Relaxed surfaces of Ba2PtSb2 (C2/m)

Miller indices refer to the conventional cell with roughly a = 12.9 Å, b = 4.5 Å, c = 12.6 Å, beta = 109.6°. A slab's termination, or an adsorbate's site, needn't be the most stable one. Unless it was free, the lattice is the bulk crystal's, which may come from another functional.

A (001) slab (4 Ba, 2 Pt and 4 Sb atoms), relaxed in RPBE:
10
Lattice="4.5858 0 0 -2.2929 6.4909 0 0 0 25.1759" pbc="T T F"
Ba 2.293 5.597 8.015
Sb 0 2.955 8.272
Pt 0 4.711 10.295
Ba 2.293 1.884 10.917
Sb 2.293 5.407 11.546
Sb 0 1.084 13.63
Ba 0 4.607 14.259
Pt 2.293 1.78 14.881
Sb 2.293 3.536 16.904
Ba 0 0.894 17.161

A (001) slab with O2H added as an adsorbate (8 Ba, 1 H, 2 O, 4 Pt and 8 Sb atoms), relaxed in RPBE with the first 10 atoms held:
23
Lattice="2.2929 6.4909 0 -9.1716 0 0 0 0 25.1759" pbc="T T F"
Ba -6.879 5.597 6.765
Ba -2.293 5.597 6.765
Sb -4.586 2.955 7.022
Sb 0 2.955 7.022
Pt -4.586 4.711 9.045
Pt 0 4.711 9.045
Ba -6.879 1.884 9.667
Ba -2.293 1.884 9.667
Sb -6.879 5.407 10.296
Sb -2.293 5.407 10.296
Sb 0.003 1.125 12.342
Sb -4.594 0.93 12.553
Ba -4.591 4.575 12.832
Ba 0.073 4.587 13.126
Pt -2.249 1.842 13.531
Pt -6.957 1.696 13.646
O 0.24 5.784 15.637
Sb -6.138 3.121 15.738
Sb -3.064 3.2 15.695
Ba -0.161 0.974 15.943
Ba -4.462 0.069 16.172
H 1.188 4.551 16.84
O 0.549 5.295 17.036

A (001) slab with O2H added as an adsorbate (8 Ba, 1 H, 2 O, 4 Pt and 8 Sb atoms), relaxed in RPBE with the first 10 atoms held:
23
Lattice="2.2929 6.4909 0 -9.1716 0 0 0 0 25.1759" pbc="T T F"
Ba -6.879 5.597 6.765
Ba -2.293 5.597 6.765
Sb -4.586 2.955 7.022
Sb 0 2.955 7.022
Pt -4.586 4.711 9.045
Pt 0 4.711 9.045
Ba -6.879 1.884 9.667
Ba -2.293 1.884 9.667
Sb -6.879 5.407 10.296
Sb -2.293 5.407 10.296
Sb 0.005 1.114 12.359
Sb -4.57 0.939 12.576
Ba -4.609 4.598 12.86
Ba 0.038 4.589 12.97
Pt -6.937 1.716 13.615
Pt -2.228 1.812 13.586
Sb -3.049 3.238 15.687
Sb -6.068 2.962 15.794
O 0.654 5.321 15.961
Ba -0.125 1.146 16.053
H 1.327 4.621 16.23
Ba -4.248 0.017 16.271
O 0.414 6.132 17.214

A (001) slab (8 Ba, 4 Pt and 8 Sb atoms), relaxed in RPBE with the first 10 atoms held:
20
Lattice="2.2929 6.4909 0 -9.1716 0 0 0 0 25.1759" pbc="T T F"
Ba -6.879 5.597 6.765
Ba -2.293 5.597 6.765
Sb -4.586 2.955 7.022
Sb 0 2.955 7.022
Pt -4.586 4.711 9.045
Pt 0 4.711 9.045
Ba -6.879 1.884 9.667
Ba -2.293 1.884 9.667
Sb -6.879 5.407 10.296
Sb -2.293 5.407 10.296
Sb -4.587 1.09 12.382
Sb 0 1.101 12.369
Ba -4.584 4.61 12.981
Ba 0.001 4.612 12.997
Pt -6.886 1.782 13.647
Pt -2.287 1.776 13.645
Sb -6.851 3.526 15.664
Sb -2.316 3.518 15.666
Ba -4.586 0.846 15.907
Ba 0.006 0.881 15.907
